Relaxed crystal structures

Sr2NiUO6 (C2/m), relaxed in r2SCAN+U:
{"group": "I2/m", "cell": {"a": 5.83, "b": 5.747, "c": 8.132, "beta": 89.4}, "sites": [["Sr", "4i", 0.5098, 0, 0.2531], ["Ni", "2a", 0, 0, 0], ["U", "2c", 0, 0, 0.5], ["O", "4i", 0.0779, 0, 0.2512], ["O", "8j", 0.2499, 0.2498, -0.0421]]}

Ba2Sr2NiO5 (R-3m), relaxed in r2SCAN+U:
{"group": "R-3m", "cell": {"a": 3.625, "c": 43.908}, "sites": [["Ni", "3a", 0, 0, 0], ["Ba", "6c", 0, 0, 0.2054], ["Sr", "6c", 0, 0, 0.3886], ["O", "6c", 0, 0, 0.0892], ["O", "6c", 0, 0, 0.3104], ["O", "3b", 0, 0, 0.5]]}

BaSr3NiO5 (R3m), relaxed in r2SCAN+U:
{"group": "R3m", "cell": {"a": 3.573, "c": 43.179}, "sites": [["Ni", "3a", 0, 0, 0], ["Sr", "3a", 0, 0, 0.2064], ["Sr", "3a", 0, 0, 0.3904], ["Sr", "3a", 0, 0, 0.6097], ["Ba", "3a", 0, 0, 0.7984], ["O", "3a", 0, 0, 0.0919], ["O", "3a", 0, 0, 0.3097], ["O", "3a", 0, 0, 0.5048], ["O", "3a", 0, 0, 0.6903], ["O", "3a", 0, 0, 0.908]]}

Sr2Ca2NiO5 (C2/m), relaxed in r2SCAN+U:
{"group": "C2/m", "cell": {"a": 11.229, "b": 3.444, "c": 8.397, "beta": 119.62}, "sites": [["Ni", "2a", 0, 0, 0], ["Ca", "4i", 0.205, 0, 0.8131], ["Sr", "4i", 0.4024, 0, 0.6134], ["O", "4i", 0.1929, 0, 0.2673], ["O", "4i", 0.5967, 0, 0.9141], ["O", "2c", 0, 0, 0.5]]}
